Relaxed structures from a DFT study of Ir on W's site at the 1/2⟨111⟩ screw dislocation in W (Im-3m)

They can include metastable forms and reference structures, such as a clean host or a free molecule. Learned potentials proposed many of the starting structures, and made any amorphous part.

The defect in the dipole's cell (IrW692), relaxed in PBEsol with the first 510 atoms held:
693
Lattice="27.0911 -24.573 1.3645 27.0911 24.573 -1.3645 0 0 8.1959" pbc="T T T"
W 27.739 21.22 -1.048
W 14.846 12.286 -0.56
W 38.057 12.286 -0.622
W 18.725 10.058 -0.394
W 34.188 10.056 -0.444
W 18.725 14.513 -0.394
W 34.188 14.516 -0.444
W 18.73 5.598 -0.292
W 22.596 7.825 -0.271
W 30.321 7.82 -0.297
W 26.46 10.053 -0.285
W 22.595 12.285 -0.315
W 30.324 12.285 -0.341
W 26.46 14.517 -0.285
W 22.596 16.746 -0.27
W 30.321 16.75 -0.297
W 30.312 3.35 -0.165
W 26.457 5.587 -0.202
W 26.457 18.983 -0.201
W 30.312 21.222 -0.164
W 18.73 1.13 -0.056
W 9.648 3.382 -0.082
W 22.593 3.359 -0.137
W 26.447 1.117 -0.048
W 26.448 23.455 -0.047
W 9.663 7.834 0.073
W 18.719 -3.354 0.215
W 14.889 -1.138 0.218
W 13.558 5.616 0.33
W 13.552 10.061 0.293
W 4.501 -1.111 0.377
W 36.767 14.515 0.355
W 14.84 -5.6 0.491
W 8.349 1.134 0.536
W 17.436 7.83 0.506
W 32.897 7.823 0.546
W 17.432 12.285 0.46
W 32.9 12.285 0.502
W 32.897 16.749 0.546
W 38.052 -10.062 0.614
W 4.494 3.365 0.618
W 21.306 10.056 0.584
W 29.036 10.053 0.603
W 25.172 12.285 0.616
W 21.306 14.514 0.584
W 29.035 14.518 0.603
W 13.577 1.143 0.677
W 17.444 3.369 0.681
W 21.307 5.595 0.679
W 29.031 5.586 0.688
W 25.172 7.822 0.658
W 25.172 16.748 0.659
W 29.031 18.985 0.689
W 10.966 -7.831 0.756
W 10.956 -3.378 0.835
W 25.167 3.355 0.781
W 25.166 21.217 0.783
W 21.302 1.125 0.865
W 29.02 1.113 0.852
W 8.365 5.604 0.854
W 7.092 -5.594 1.009
W 29.011 -3.359 1.044
W 17.446 -1.116 1.026
W 25.157 -1.118 0.955
W 25.147 -18.984 1.107
W 25.147 -5.588 1.108
W 21.292 -3.351 1.072
W 12.257 3.415 1.137
W 12.257 7.837 1.137
W 32.874 -18.973 1.198
W 29.008 -16.746 1.177
W 25.144 -14.517 1.191
W 21.28 -12.286 1.248
W 29.009 -12.286 1.222
W 25.144 -10.054 1.192
W 21.283 -7.821 1.204
W 29.009 -7.825 1.177
W 32.874 -5.599 1.199
W 7.067 -1.116 1.246
W 32.879 -14.514 1.3
W 32.879 -10.059 1.301
W 17.422 -5.593 1.263
W 16.141 10.059 1.327
W 35.477 12.286 1.317
W 16.141 14.512 1.328
W 17.416 -10.056 1.35
W 13.556 -3.378 1.437
W 3.211 1.126 1.408
W 16.149 5.603 1.419
W 35.476 16.746 1.351
W 13.547 -12.287 1.528
W 36.758 -12.287 1.467
W 13.547 -7.831 1.515
W 20.017 7.828 1.501
W 23.884 10.054 1.53
W 31.611 10.053 1.461
W 20.015 12.285 1.454
W 27.748 12.285 1.518
W 23.884 14.516 1.531
W 31.611 14.518 1.461
W 10.935 1.141 1.594
W 7.069 3.37 1.591
W 23.882 5.591 1.617
W 31.605 5.588 1.551
W 27.747 7.82 1.56
W 27.747 16.75 1.561
W 23.882 18.98 1.618
W 31.605 18.983 1.552
W 40.643 -10.062 1.658
W 16.163 1.133 1.737
W 20.019 3.365 1.655
W 27.739 3.351 1.683
W 27.739 21.22 1.684
W 9.673 -5.6 1.781
W 23.876 1.121 1.778
W 27.728 -23.452 1.859
W 20.012 -1.111 1.896
W 27.729 -1.121 1.861
W 10.956 5.617 1.943
W 27.721 -18.98 2.021
W 27.722 -5.591 2.021
W 23.865 -3.352 1.955
W 31.585 -3.365 1.984
W 23.857 -16.751 2.078
W 31.587 -16.744 2.137
W 27.72 -14.516 2.108
W 23.856 -12.286 2.12
W 27.72 -10.055 2.108
W 23.857 -7.821 2.079
W 31.587 -7.828 2.138
W 19.999 -5.588 2.088
W 5.793 -3.355 2.058
W 16.145 -3.365 2.138
W 9.624 -1.138 2.056
W 38.057 12.286 2.11
W 31.589 -12.286 2.185
W 19.993 -10.054 2.177
W 1.929 -1.114 2.218
W 14.85 7.834 2.201
W 14.846 12.286 2.172
W 35.463 -14.513 2.311
W 16.127 -12.286 2.321
W 35.463 -10.06 2.311
W 16.128 -7.826 2.288
W 5.783 1.13 2.329
W 18.725 10.058 2.338
W 34.188 10.056 2.288
W 18.725 14.513 2.338
W 34.188 14.516 2.288
W 14.865 3.382 2.354
W 18.73 5.598 2.44
W 30.321 7.82 2.435
W 26.46 10.053 2.447
W 22.595 12.285 2.417
W 30.324 12.285 2.391
W 26.46 14.517 2.447
W 30.321 16.75 2.435
W 39.348 -12.287 2.501
W 12.256 -10.059 2.502
W 12.257 -5.603 2.502
W 12.258 -1.144 2.499
W 26.457 5.587 2.53
W 22.596 7.825 2.461
W 22.596 16.746 2.462
W 26.457 18.983 2.531
W 9.648 3.382 2.65
W 22.593 3.359 2.595
W 30.312 3.35 2.567
W 30.312 21.222 2.568
W 18.73 1.13 2.676
W 26.447 1.117 2.684
W 26.448 23.455 2.685
W 22.584 -1.114 2.787
W 30.302 -1.126 2.774
W 9.663 7.834 2.805
W 26.437 -21.217 2.856
W 8.368 -3.366 2.867
W 18.719 -3.354 2.947
W 26.438 -3.355 2.857
W 30.297 -18.976 2.959
W 26.432 -16.749 2.979
W 22.568 -14.518 3.035
W 26.432 -12.285 3.023
W 22.568 -10.053 3.035
W 26.432 -7.823 2.98
W 22.573 -5.587 2.95
W 30.297 -5.596 2.959
W 14.889 -1.138 2.95
W 13.552 10.061 3.025
W 34.168 -16.743 3.132
W 30.298 -14.515 3.054
W 18.704 -12.286 3.137
W 30.298 -10.057 3.055
W 18.707 -7.823 3.093
W 34.168 -7.831 3.133
W 4.501 -1.111 3.109
W 13.558 5.616 3.062
W 36.767 14.515 3.087
W 34.172 -12.286 3.178
W 14.84 -5.6 3.223
W 17.436 7.83 3.238
W 17.432 12.285 3.192
W 32.9 12.285 3.234
W 38.052 -14.512 3.345
W 14.837 -10.058 3.283
W 38.052 -10.062 3.346
W 8.349 1.134 3.268
W 32.897 7.823 3.278
W 21.306 10.056 3.316
W 29.036 10.053 3.335
W 25.172 12.285 3.348
W 21.306 14.514 3.316
W 29.035 14.518 3.335
W 32.897 16.749 3.278
W 13.577 1.143 3.409
W 4.494 3.365 3.35
W 17.444 3.369 3.413
W 21.307 5.595 3.411
W 29.031 5.586 3.42
W 25.172 7.822 3.39
W 25.172 16.748 3.391
W 29.031 18.985 3.421
W 10.966 -7.831 3.488
W 25.167 3.355 3.513
W 25.166 21.217 3.515
W 10.956 -3.378 3.567
W 21.302 1.125 3.597
W 29.02 1.113 3.584
W 8.365 5.604 3.586
W 7.092 -5.594 3.741
W 25.157 -1.118 3.687
W 29.011 -21.213 3.774
W 25.147 -18.984 3.839
W 25.147 -5.588 3.84
W 21.292 -3.351 3.804
W 29.011 -3.359 3.776
W 17.446 -1.116 3.758
W 32.874 -18.973 3.93
W 29.008 -16.746 3.909
W 25.144 -14.517 3.923
W 25.144 -10.054 3.924
W 21.283 -7.821 3.936
W 29.009 -7.825 3.909
W 32.874 -5.599 3.931
W 12.257 3.415 3.869
W 12.257 7.837 3.869
W 32.879 -14.514 4.032
W 21.28 -12.286 3.98
W 29.009 -12.286 3.954
W 32.879 -10.059 4.033
W 17.422 -5.593 3.995
W 7.067 -1.116 3.978
W 35.477 12.286 4.049
W 17.416 -10.056 4.082
W 3.211 1.126 4.14
W 16.141 10.059 4.059
W 16.141 14.512 4.06
W 35.476 16.746 4.083
W 36.758 -12.287 4.199
W 13.547 -7.831 4.247
W 13.556 -3.378 4.169
W 16.149 5.603 4.151
W 20.017 7.828 4.233
W 31.611 10.053 4.193
W 20.015 12.285 4.186
W 31.611 14.518 4.193
W 13.547 -12.287 4.26
W 10.935 1.141 4.326
W 7.069 3.37 4.323
W 23.882 5.591 4.349
W 31.605 5.588 4.283
W 27.747 7.82 4.292
W 23.884 10.054 4.262
W 27.748 12.285 4.25
W 23.884 14.516 4.263
W 27.747 16.75 4.293
W 31.605 18.983 4.283
W 40.643 -10.062 4.39
W 20.019 3.365 4.387
W 27.739 3.351 4.415
W 23.882 18.98 4.35
W 27.739 21.22 4.416
W 9.673 -5.6 4.513
W 16.163 1.133 4.469
W 23.876 1.121 4.51
W 27.728 -23.452 4.591
W 20.012 -1.111 4.628
W 27.729 -1.121 4.593
W 23.865 -3.352 4.687
W 31.585 -3.365 4.716
W 10.956 5.617 4.675
W 27.721 -18.98 4.753
W 23.857 -16.751 4.81
W 27.72 -14.516 4.84
W 27.72 -10.055 4.84
W 23.857 -7.821 4.811
W 19.999 -5.588 4.82
W 27.722 -5.591 4.753
W 5.793 -3.355 4.79
W 9.624 -1.138 4.788
W 38.057 12.286 4.842
W 31.587 -16.744 4.869
W 23.856 -12.286 4.852
W 31.589 -12.286 4.917
W 19.993 -10.054 4.909
W 31.587 -7.828 4.87
W 16.145 -3.365 4.87
W 14.85 7.834 4.933
W 14.846 12.286 4.904
W 35.463 -14.513 5.043
W 35.463 -10.06 5.043
W 16.128 -7.827 5.02
W 1.929 -1.114 4.95
W 34.188 10.056 5.02
W 34.188 14.516 5.02
W 16.127 -12.286 5.053
W 5.783 1.13 5.061
W 14.865 3.382 5.086
W 18.725 10.058 5.07
W 22.595 12.285 5.149
W 30.324 12.285 5.123
W 18.725 14.513 5.07
W 39.348 -12.287 5.233
W 12.256 -10.059 5.234
W 12.257 -5.603 5.234
W 12.258 -1.144 5.231
W 18.73 5.598 5.172
W 22.596 7.825 5.193
W 30.321 7.82 5.167
W 26.46 10.053 5.179
W 26.46 14.517 5.179
W 22.596 16.746 5.194
W 30.321 16.75 5.167
W 22.593 3.359 5.327
W 30.312 3.35 5.299
W 26.457 5.587 5.262
W 26.457 18.983 5.263
W 30.312 21.222 5.3
W 18.73 1.13 5.408
W 26.447 1.117 5.416
W 9.648 3.382 5.382
W 26.448 23.455 5.417
W 22.584 -1.114 5.519
W 30.302 -1.126 5.506
W 9.663 7.834 5.537
W 26.437 -21.217 5.588
W 8.368 -3.366 5.599
W 26.438 -3.355 5.589
W 30.297 -18.976 5.691
W 26.432 -16.749 5.711
W 26.432 -7.823 5.712
W 22.573 -5.587 5.682
W 30.297 -5.596 5.691
W 18.719 -3.354 5.679
W 14.889 -1.138 5.682
W 22.568 -14.518 5.767
W 30.298 -14.515 5.786
W 26.432 -12.285 5.755
W 22.568 -10.053 5.767
W 30.298 -10.057 5.786
W 18.707 -7.823 5.825
W 4.501 -1.111 5.841
W 13.558 5.616 5.794
W 13.552 10.061 5.757
W 36.767 14.515 5.819
W 34.168 -16.743 5.864
W 18.704 -12.286 5.869
W 34.172 -12.286 5.91
W 34.168 -7.831 5.865
W 17.432 12.285 5.924
W 14.837 -10.058 6.015
W 14.84 -5.6 5.955
W 8.349 1.134 6
W 17.436 7.83 5.97
W 32.897 7.823 6.01
W 21.306 10.056 6.048
W 32.9 12.285 5.966
W 21.306 14.514 6.048
W 32.897 16.749 6.01
W 38.052 -14.512 6.077
W 38.052 -10.062 6.078
W 13.577 1.143 6.141
W 4.494 3.365 6.082
W 17.444 3.369 6.145
W 21.307 5.595 6.143
W 25.172 7.822 6.122
W 29.036 10.053 6.067
W 25.172 12.285 6.08
W 29.035 14.518 6.067
W 25.172 16.748 6.123
W 10.966 -7.831 6.22
W 25.167 3.355 6.245
W 29.031 5.586 6.152
W 29.031 18.985 6.153
W 25.166 21.217 6.247
W 10.956 -3.378 6.299
W 21.302 1.125 6.329
W 29.02 1.113 6.316
W 8.365 5.604 6.318
W 25.157 -1.118 6.419
W 29.011 -21.213 6.506
W 7.092 -5.594 6.473
W 21.292 -3.351 6.536
W 29.011 -3.359 6.508
W 17.446 -1.116 6.49
W 25.147 -18.984 6.571
W 29.008 -16.746 6.641
W 29.009 -7.825 6.641
W 25.147 -5.588 6.572
W 12.257 3.415 6.601
W 12.257 7.837 6.601
W 32.874 -18.973 6.662
W 25.144 -14.517 6.655
W 21.28 -12.286 6.712
W 29.009 -12.286 6.686
W 25.144 -10.054 6.655
W 21.283 -7.821 6.668
W 17.422 -5.593 6.727
W 32.874 -5.599 6.663
W 7.067 -1.116 6.71
W 32.879 -14.514 6.764
W 17.416 -10.056 6.814
W 32.879 -10.059 6.765
W 16.141 10.059 6.791
W 35.477 12.286 6.781
W 16.141 14.512 6.792
W 35.476 16.746 6.815
W 36.758 -12.287 6.931
W 13.556 -3.378 6.901
W 3.211 1.126 6.872
W 16.149 5.603 6.883
W 31.611 10.053 6.925
W 20.015 12.285 6.918
W 31.611 14.518 6.926
W 13.547 -12.287 6.992
W 13.547 -7.831 6.979
W 31.605 5.588 7.015
W 20.017 7.828 6.965
W 27.747 7.82 7.024
W 23.884 10.054 6.994
W 27.748 12.285 6.982
W 23.884 14.516 6.995
W 27.747 16.75 7.025
W 31.605 18.983 7.016
W 40.643 -10.062 7.122
W 10.935 1.141 7.058
W 7.069 3.37 7.055
W 20.019 3.365 7.119
W 27.739 3.351 7.147
W 23.882 5.591 7.081
W 23.882 18.98 7.082
W 9.673 -5.6 7.245
W 16.163 1.133 7.201
W 23.876 1.121 7.242
W 27.728 -23.452 7.323
W 27.729 -1.121 7.325
W 23.865 -3.352 7.419
W 31.585 -3.365 7.448
W 20.012 -1.111 7.36
W 10.956 5.617 7.407
W 27.721 -18.98 7.485
W 23.857 -16.751 7.542
W 23.857 -7.821 7.543
W 27.722 -5.591 7.485
W 5.793 -3.355 7.522
W 9.624 -1.138 7.52
W 31.587 -16.744 7.601
W 27.72 -14.516 7.572
W 23.856 -12.286 7.584
W 31.589 -12.286 7.649
W 19.993 -10.054 7.641
W 27.72 -10.055 7.572
W 31.587 -7.828 7.602
W 19.999 -5.588 7.552
W 16.145 -3.365 7.602
W 1.929 -1.114 7.682
W 14.85 7.834 7.665
W 35.463 -14.513 7.775
W 16.127 -12.286 7.785
W 35.463 -10.06 7.775
W 16.128 -7.827 7.752
W 5.783 1.13 7.793
W 14.865 3.382 7.819
W 39.348 -12.287 7.966
W 12.256 -10.059 7.966
W 12.257 -5.603 7.966
W 12.258 -1.144 7.963
W 30.302 -1.126 8.238
W 26.437 -21.217 8.32
W 8.368 -3.366 8.331
W 26.438 -3.355 8.321
W 22.584 -1.114 8.251
W 30.297 -18.976 8.423
W 26.432 -16.749 8.443
W 26.432 -7.823 8.444
W 22.573 -5.587 8.414
W 30.297 -5.596 8.423
W 22.568 -14.518 8.499
W 30.298 -14.515 8.518
W 26.432 -12.285 8.487
W 22.568 -10.053 8.499
W 30.298 -10.057 8.519
W 34.168 -16.743 8.596
W 18.704 -12.286 8.601
W 34.172 -12.286 8.642
W 18.707 -7.823 8.557
W 34.168 -7.831 8.597
W 14.837 -10.058 8.748
W 38.052 -14.512 8.809
W 29.011 -21.213 9.238
W 44.516 5.595 -0.098
W 40.627 3.347 0.13
W 34.16 -3.37 0.226
W 38.033 -1.155 0.231
W 40.64 7.822 0.163
W 47.104 -3.361 0.277
W 43.232 -1.073 0.311
W 50.967 -1.123 0.41
W 36.764 5.595 0.437
W 36.768 10.055 0.36
W 47.119 1.114 0.535
W 38.048 -5.612 0.567
W 36.707 1.13 0.705
W 32.884 3.353 0.699
W 47.091 5.591 0.725
W 21.305 18.979 0.674
W 41.941 -7.832 0.826
W 43.236 3.35 0.76
W 41.951 -3.37 0.938
W 43.217 7.821 0.93
W 32.874 -1.131 0.966
W 45.817 -5.594 1.058
W 39.348 10.056 1.144
W 21.283 -16.75 1.204
W 49.681 -3.359 1.224
W 39.344 5.603 1.169
W 36.736 -3.383 1.278
W 45.814 -1.127 1.297
W 39.259 1.14 1.323
W 17.414 -14.518 1.353
W 36.754 -7.835 1.436
W 49.675 1.113 1.421
W 35.477 7.825 1.36
W 35.455 3.362 1.52
W 20.016 16.746 1.498
W 41.933 1.129 1.564
W 45.813 3.358 1.584
W 40.649 -5.614 1.679
W 31.592 1.111 1.746
W 44.526 -7.829 1.862
W 40.646 -1.169 1.888
W 35.441 -1.137 1.91
W 41.928 5.581 1.869
W 41.927 10.056 1.923
W 23.868 -21.221 1.955
W 44.522 -3.353 2.01
W 38.06 7.823 2.14
W 19.992 -14.518 2.179
W 35.456 -5.603 2.216
W 48.389 -1.127 2.228
W 52.248 1.116 2.32
W 38.035 3.378 2.253
W 44.516 1.119 2.386
W 48.385 3.351 2.438
W 34.183 5.592 2.386
W 39.347 -7.836 2.495
W 39.341 -3.415 2.479
W 34.159 1.113 2.622
W 44.508 5.582 2.627
W 43.238 -5.604 2.762
W 22.574 -18.986 2.95
W 40.64 3.366 2.85
W 40.638 7.825 2.896
W 34.158 -3.371 2.959
W 47.106 -3.364 3.008
W 38.012 -1.152 2.963
W 18.707 -16.748 3.095
W 43.242 -1.134 3.056
W 50.964 -1.123 3.141
W 36.769 10.054 3.092
W 36.764 5.597 3.173
W 38.044 -5.615 3.3
W 47.091 1.112 3.264
W 36.712 1.132 3.445
W 32.886 3.352 3.432
W 21.305 18.977 3.406
W 43.229 3.345 3.509
W 47.091 5.591 3.455
W 41.941 -7.834 3.558
W 41.951 -3.393 3.673
W 32.875 -1.13 3.699
W 43.217 7.823 3.658
W 45.817 -5.595 3.79
W 21.283 -16.751 3.936
W 39.356 5.582 3.908
W 39.349 10.055 3.876
W 36.737 -3.381 4.011
W 49.682 -3.36 3.957
W 45.804 -1.124 4.031
W 39.308 1.136 4.037
W 17.414 -14.518 4.085
W 35.478 7.824 4.092
W 36.754 -7.835 4.167
W 49.676 1.113 4.151
W 20.016 16.746 4.23
W 41.948 1.102 4.331
W 35.462 3.364 4.251
W 45.815 3.354 4.309
W 40.645 -5.618 4.41
W 31.592 1.111 4.478
W 44.526 -7.83 4.594
W 40.624 -1.216 4.599
W 35.439 -1.137 4.642
W 41.931 5.591 4.602
W 23.865 -21.221 4.686
W 44.534 -3.373 4.749
W 41.928 10.055 4.656
W 19.992 -14.517 4.91
W 35.455 -5.603 4.949
W 38.061 7.823 4.872
W 48.388 -1.126 4.956
W 38.056 3.367 4.987
W 44.524 1.123 5.135
W 52.247 1.116 5.052
W 34.184 5.591 5.118
W 39.346 -7.839 5.228
W 39.337 -3.419 5.22
W 48.385 3.351 5.168
W 34.163 1.114 5.355
W 44.523 5.605 5.356
W 43.236 -5.602 5.497
W 40.69 3.326 5.594
W 40.639 7.822 5.628
W 22.574 -18.985 5.682
W 34.16 -3.37 5.692
W 47.104 -3.36 5.742
W 38.021 -1.131 5.695
W 18.706 -16.749 5.825
W 43.218 -1.135 5.776
W 36.768 10.055 5.824
W 50.965 -1.123 5.874
W 36.769 5.593 5.904
W 38.044 -5.617 6.034
W 47.107 1.113 5.989
W 21.305 18.978 6.138
W 36.724 1.134 6.172
W 32.886 3.352 6.163
W 43.286 3.41 6.222
W 47.096 5.593 6.187
W 41.94 -7.833 6.29
W 41.942 -3.381 6.407
W 32.874 -1.131 6.431
W 43.218 7.823 6.393
W 45.819 -5.598 6.524
W 39.358 5.583 6.633
W 39.348 10.055 6.608
W 21.284 -16.748 6.667
W 36.74 -3.378 6.742
W 49.681 -3.36 6.689
W 17.415 -14.516 6.816
W 45.811 -1.12 6.76
W 39.377 1.126 6.786
W 35.478 7.823 6.823
W 36.755 -7.834 6.9
W 49.677 1.113 6.883
Ir 42.122 1.219 7.044
W 35.461 3.36 6.982
W 45.826 3.363 7.045
W 20.016 16.745 6.962
W 40.646 -5.613 7.144
W 31.593 1.111 7.21
W 44.525 -7.828 7.327
W 40.669 -1.108 7.336
W 41.936 5.585 7.335
W 23.866 -21.221 7.418
W 35.445 -1.136 7.374
W 41.928 10.055 7.388
W 44.523 -3.351 7.481
W 19.992 -14.519 7.642
W 38.059 7.826 7.602
W 35.455 -5.604 7.681
W 48.39 -1.126 7.689
W 38.041 3.365 7.715
W 52.246 1.117 7.784
W 34.183 5.59 7.849
W 39.349 -3.406 7.949
W 44.601 1.136 7.869
W 48.39 3.353 7.901
W 39.347 -7.837 7.96
W 34.157 1.113 8.084
W 43.237 -5.598 8.226
W 22.576 -18.984 8.414
W 18.707 -16.748 8.559
